Relaxed structures from a DFT study of CF3 adsorbed on bare NiAl(110)

They can include metastable forms and reference structures, such as a clean host or a free molecule. Learned potentials proposed many of the starting structures, and made any amorphous part.

A slab (Al32CF3Ni32), relaxed in r2SCAN+rVV10 with the first 32 atoms held:
68
Lattice="11.4299 0 0 -5.7149 8.0822 0 0 0 23" pbc="T T F"
Al 1.429 0 5
Al 4.286 0 5
Al 7.144 0 5
Al 10.001 0 5
Ni 0 2.021 5
Ni 2.857 2.021 5
Ni 5.715 2.021 5
Ni 8.572 2.021 5
Al -1.429 4.041 5
Al 1.429 4.041 5
Al 4.286 4.041 5
Al 7.144 4.041 5
Ni -2.857 6.062 5
Ni 0 6.062 5
Ni 2.857 6.062 5
Ni 5.715 6.062 5
Ni 0 0 7.021
Ni 2.857 0 7.021
Ni 5.715 0 7.021
Ni 8.572 0 7.021
Al -1.429 2.021 7.021
Al 1.429 2.021 7.021
Al 4.286 2.021 7.021
Al 7.144 2.021 7.021
Ni -2.857 4.041 7.021
Ni 0 4.041 7.021
Ni 2.857 4.041 7.021
Ni 5.715 4.041 7.021
Al -4.286 6.062 7.021
Al -1.429 6.062 7.021
Al 1.429 6.062 7.021
Al 4.286 6.062 7.021
Al 7.15 0.003 9.014
Al 10.002 0.008 9.024
Ni 0.023 2.021 8.999
Ni 2.85 2.014 9.005
Ni 5.705 2.029 8.992
Al 1.446 4.046 9.017
Al 4.272 4.037 9.022
Ni 2.863 6.073 9.005
Ni 5.696 6.055 9
Al -4.29 8.068 9.012
Al -1.431 8.078 9.047
Ni 8.564 2.049 9.059
Al -1.436 4.036 9.076
Al 7.149 4.048 9.058
Ni -2.821 6.035 9.121
Ni -0.018 6.055 9.08
Ni 5.757 0.002 10.907
Ni 8.572 0.008 10.928
Ni 0.081 4.023 10.903
Ni 2.864 4.031 10.941
Ni 5.651 4.034 10.916
Ni -5.713 8.08 10.928
Ni -2.902 8.078 10.911
Al -1.38 1.983 11.071
Al 4.275 1.995 11.137
Al 7.103 1.993 11.113
Ni 8.542 3.996 11.146
Al 1.472 6.06 11.133
Al 4.279 6.069 11.146
Al 7.082 6.081 11.075
Al 1.441 2.007 11.161
Al -1.413 6.08 11.371
C 8.571 4.008 12.943
F -1.304 6.158 13.06
F -2.013 3.394 13.734
F 7.722 4.612 13.738

A slab (Al32CF3Ni32), relaxed in r2SCAN+rVV10 with the first 32 atoms held:
68
Lattice="11.4299 0 0 -5.7149 8.0822 0 0 0 23" pbc="T T F"
Al 1.429 0 5
Al 4.286 0 5
Al 7.144 0 5
Al 10.001 0 5
Ni 0 2.021 5
Ni 2.857 2.021 5
Ni 5.715 2.021 5
Ni 8.572 2.021 5
Al -1.429 4.041 5
Al 1.429 4.041 5
Al 4.286 4.041 5
Al 7.144 4.041 5
Ni -2.857 6.062 5
Ni 0 6.062 5
Ni 2.857 6.062 5
Ni 5.715 6.062 5
Ni 0 0 7.021
Ni 2.857 0 7.021
Ni 5.715 0 7.021
Ni 8.572 0 7.021
Al -1.429 2.021 7.021
Al 1.429 2.021 7.021
Al 4.286 2.021 7.021
Al 7.144 2.021 7.021
Ni -2.857 4.041 7.021
Ni 0 4.041 7.021
Ni 2.857 4.041 7.021
Ni 5.715 4.041 7.021
Al -4.286 6.062 7.021
Al -1.429 6.062 7.021
Al 1.429 6.062 7.021
Al 4.286 6.062 7.021
Al 7.146 0.008 9.026
Al 9.996 0.006 9.012
Ni 0.009 2.033 8.996
Ni 2.86 2.018 9.005
Ni 5.696 2.022 8.994
Al 1.442 4.04 9.021
Al 4.27 4.049 9.017
Ni 0.017 6.056 8.996
Ni 2.856 6.074 9.005
Al -4.286 8.08 9.047
Al -1.426 8.07 9.013
Ni 8.582 2.051 9.058
Al -1.435 4.049 9.059
Al 7.152 4.039 9.076
Ni -2.894 6.037 9.12
Ni 5.733 6.058 9.092
Ni 2.901 0.004 10.911
Ni 5.712 0.003 10.93
Ni 8.575 0.012 10.927
Ni 11.385 0.006 10.908
Ni 0.065 4.045 10.914
Ni 2.851 4.034 10.942
Ni 5.634 4.022 10.903
Al -1.387 1.996 11.116
Al 1.43 1.998 11.142
Al 7.101 1.986 11.07
Al -1.369 6.084 11.076
Al 1.44 6.075 11.141
Al 4.243 6.066 11.136
Al 4.272 2.013 11.152
Ni -2.828 4.001 11.152
Al -4.303 6.093 11.37
C 8.565 4.002 12.947
F 7.018 6.149 13.06
F 7.688 3.423 13.731
F -1.995 4.565 13.749

A slab (Al32CF3Ni32), relaxed in rev-vdW-DF2 with the first 32 atoms held:
68
Lattice="11.5225 0 0 -5.7612 8.1476 0 0 0 23.1863" pbc="T T F"
Al 1.441 0 5.04
Al 4.321 0 5.04
Al 7.202 0 5.04
Al 10.082 0 5.04
Ni 0 2.037 5.04
Ni 2.88 2.037 5.04
Ni 5.761 2.037 5.04
Ni 8.641 2.037 5.04
Al -1.441 4.074 5.04
Al 1.441 4.074 5.04
Al 4.321 4.074 5.04
Al 7.202 4.074 5.04
Ni -2.88 6.111 5.04
Ni 0 6.111 5.04
Ni 2.88 6.111 5.04
Ni 5.761 6.111 5.04
Ni 0 0 7.078
Ni 2.88 0 7.078
Ni 5.761 0 7.078
Ni 8.641 0 7.078
Al -1.441 2.037 7.078
Al 1.441 2.037 7.078
Al 4.321 2.037 7.078
Al 7.202 2.037 7.078
Ni -2.88 4.074 7.078
Ni 0 4.074 7.078
Ni 2.88 4.074 7.078
Ni 5.761 4.074 7.078
Al -4.321 6.111 7.078
Al -1.441 6.111 7.078
Al 1.441 6.111 7.078
Al 4.321 6.111 7.078
Al 1.448 0.004 9.098
Al 7.194 0.005 9.101
Ni -0.022 2.038 9.145
Ni 2.885 2.037 9.075
Ni 5.756 2.037 9.076
Ni 8.664 2.037 9.14
Al -1.443 4.078 9.126
Al 1.448 4.069 9.099
Al 4.322 4.076 9.111
Al 7.194 4.071 9.099
Ni -2.886 6.117 9.073
Ni 0.003 6.116 9.071
Ni 2.877 6.107 9.072
Ni 5.766 6.105 9.072
Al -1.442 8.146 9.111
Al 4.321 8.144 9.125
Ni 0.036 4.09 11.001
Ni 2.883 4.08 11.029
Ni 5.758 4.08 11.027
Ni 8.6 4.087 11.008
Ni -5.723 8.133 11.001
Ni -2.879 8.144 11.028
Ni -0.005 8.142 11.029
Ni 2.843 8.135 11.009
Al 1.467 2.036 11.239
Al 4.319 2.037 11.238
Al 7.172 2.039 11.228
Al -1.445 6.103 11.235
Al 1.439 6.111 11.248
Al 4.325 6.119 11.234
Al -4.322 6.113 11.255
Al 10.08 2.038 11.434
C -1.364 2.042 13.521
F -0.067 2.034 13.997
F 9.551 0.955 14.097
F -1.957 3.141 14.091

A slab (Al32CF3Ni32), relaxed in vdW-DF2 with the first 32 atoms held:
68
Lattice="11.7522 0 0 -5.8761 8.3101 0 0 0 23.6486" pbc="T T F"
Al 1.469 0 5.141
Al 4.407 0 5.141
Al 7.346 0 5.141
Al 10.283 0 5.141
Ni 0 2.078 5.141
Ni 2.938 2.078 5.141
Ni 5.876 2.078 5.141
Ni 8.814 2.078 5.141
Al -1.469 4.155 5.141
Al 1.469 4.155 5.141
Al 4.407 4.155 5.141
Al 7.346 4.155 5.141
Ni -2.938 6.233 5.141
Ni 0 6.233 5.141
Ni 2.938 6.233 5.141
Ni 5.876 6.233 5.141
Ni 0 0 7.219
Ni 2.938 0 7.219
Ni 5.876 0 7.219
Ni 8.814 0 7.219
Al -1.469 2.078 7.219
Al 1.469 2.078 7.219
Al 4.407 2.078 7.219
Al 7.346 2.078 7.219
Ni -2.938 4.155 7.219
Ni 0 4.155 7.219
Ni 2.938 4.155 7.219
Ni 5.876 4.155 7.219
Al -4.407 6.233 7.219
Al -1.469 6.233 7.219
Al 1.469 6.233 7.219
Al 4.407 6.233 7.219
Ni 2.942 2.078 9.245
Ni 5.873 2.078 9.247
Ni -2.942 6.238 9.243
Ni 0.003 6.238 9.241
Ni 2.935 6.229 9.242
Ni 5.88 6.227 9.241
Al 1.478 0.003 9.29
Al 4.406 -0.001 9.304
Al 7.337 0.005 9.293
Ni -0.023 2.079 9.312
Ni 8.837 2.077 9.307
Al -1.472 4.16 9.314
Al 1.478 4.151 9.291
Al 4.409 4.157 9.305
Al 7.337 4.152 9.292
Al 4.407 8.306 9.314
Ni 0.028 4.169 11.234
Ni 8.783 4.166 11.24
Ni -5.846 8.298 11.233
Ni 2.91 8.3 11.242
Ni 2.942 4.162 11.268
Ni 5.872 4.161 11.266
Ni -2.934 8.306 11.265
Ni -0.006 8.305 11.268
Al 1.496 2.077 11.463
Al 4.407 2.078 11.475
Al 7.32 2.079 11.457
Al -4.407 6.234 11.486
Al -1.473 6.224 11.472
Al 1.468 6.233 11.481
Al 4.412 6.242 11.471
Al -1.469 2.079 11.747
C -1.407 2.081 13.839
F -0.097 2.071 14.346
F 9.722 0.978 14.425
F -2.012 3.194 14.422

A slab (Al32CF3Ni32), relaxed in rev-vdW-DF2 with the first 32 atoms held:
68
Lattice="11.5225 0 0 -5.7612 8.1476 0 0 0 23.1863" pbc="T T F"
Al 1.441 0 5.04
Al 4.321 0 5.04
Al 7.202 0 5.04
Al 10.082 0 5.04
Ni 0 2.037 5.04
Ni 2.88 2.037 5.04
Ni 5.761 2.037 5.04
Ni 8.641 2.037 5.04
Al -1.441 4.074 5.04
Al 1.441 4.074 5.04
Al 4.321 4.074 5.04
Al 7.202 4.074 5.04
Ni -2.88 6.111 5.04
Ni 0 6.111 5.04
Ni 2.88 6.111 5.04
Ni 5.761 6.111 5.04
Ni 0 0 7.078
Ni 2.88 0 7.078
Ni 5.761 0 7.078
Ni 8.641 0 7.078
Al -1.441 2.037 7.078
Al 1.441 2.037 7.078
Al 4.321 2.037 7.078
Al 7.202 2.037 7.078
Ni -2.88 4.074 7.078
Ni 0 4.074 7.078
Ni 2.88 4.074 7.078
Ni 5.761 4.074 7.078
Al -4.321 6.111 7.078
Al -1.441 6.111 7.078
Al 1.441 6.111 7.078
Al 4.321 6.111 7.078
Al 7.209 0.003 9.087
Al 10.083 0.009 9.099
Ni 0.022 2.039 9.066
Ni 2.873 2.03 9.074
Ni 5.752 2.046 9.06
Ni 8.634 2.07 9.135
Al 1.46 4.079 9.09
Al 4.305 4.07 9.095
Al 7.208 4.081 9.135
Ni 2.887 6.122 9.073
Ni 5.743 6.104 9.069
Al -4.326 8.134 9.086
Al -1.444 8.142 9.12
Al -1.45 4.071 9.155
Ni -2.845 6.082 9.2
Ni -0.019 6.104 9.153
Ni 5.802 0.003 10.994
Ni 8.643 0.008 11.019
Ni 0.086 4.056 10.99
Ni 2.888 4.064 11.033
Ni 5.69 4.068 11.004
Ni -5.76 8.145 11.021
Ni -2.923 8.145 10.999
Al -1.388 2.001 11.169
Al 4.308 2.01 11.24
Al 7.159 2.008 11.21
Ni 8.607 4.03 11.246
Al 1.482 6.11 11.233
Al 4.312 6.119 11.248
Al 7.141 6.131 11.178
Al 1.454 2.024 11.263
Al -1.426 6.129 11.479
C 8.613 4.004 13.057
F -1.272 6.218 13.177
F -2.046 3.39 13.853
F 7.732 4.574 13.866

A slab (Al32CF3Ni32), relaxed in vdW-DF2 with the first 32 atoms held:
68
Lattice="11.7522 0 0 -5.8761 8.3101 0 0 0 23.6486" pbc="T T F"
Al 1.469 0 5.141
Al 4.407 0 5.141
Al 7.346 0 5.141
Al 10.283 0 5.141
Ni 0 2.078 5.141
Ni 2.938 2.078 5.141
Ni 5.876 2.078 5.141
Ni 8.814 2.078 5.141
Al -1.469 4.155 5.141
Al 1.469 4.155 5.141
Al 4.407 4.155 5.141
Al 7.346 4.155 5.141
Ni -2.938 6.233 5.141
Ni 0 6.233 5.141
Ni 2.938 6.233 5.141
Ni 5.876 6.233 5.141
Ni 0 0 7.219
Ni 2.938 0 7.219
Ni 5.876 0 7.219
Ni 8.814 0 7.219
Al -1.469 2.078 7.219
Al 1.469 2.078 7.219
Al 4.407 2.078 7.219
Al 7.346 2.078 7.219
Ni -2.938 4.155 7.219
Ni 0 4.155 7.219
Ni 2.938 4.155 7.219
Ni 5.876 4.155 7.219
Al -4.407 6.233 7.219
Al -1.469 6.233 7.219
Al 1.469 6.233 7.219
Al 4.407 6.233 7.219
Ni 0.02 2.082 9.231
Ni 2.93 2.071 9.243
Ni 5.868 2.09 9.225
Ni 2.944 6.245 9.241
Ni 5.862 6.224 9.236
Al 7.355 0.003 9.274
Al 10.286 0.007 9.288
Ni 8.808 2.116 9.316
Al 1.492 4.16 9.278
Al 4.388 4.152 9.283
Al 7.357 4.163 9.341
Ni -0.019 6.224 9.318
Al -4.413 8.297 9.275
Al -1.474 8.306 9.304
Al -1.485 4.153 9.365
Ni -2.901 6.198 9.389
Ni 2.899 0.001 11.23
Ni 5.91 0.003 11.219
Ni 0.098 4.142 11.222
Ni 5.789 4.151 11.237
Ni 8.819 0.011 11.251
Ni 2.947 4.147 11.27
Ni -5.875 8.308 11.257
Al -1.401 2.039 11.389
Al 7.285 2.039 11.428
Al 7.276 6.258 11.4
Al 1.485 2.066 11.5
Al 4.391 2.05 11.477
Ni 8.767 4.093 11.54
Al 1.516 6.237 11.462
Al 4.396 6.245 11.486
Al -1.442 6.274 11.749
C 8.761 4.053 13.387
F -1.331 6.331 13.46
F -2.115 3.435 14.199
F 7.855 4.612 14.207
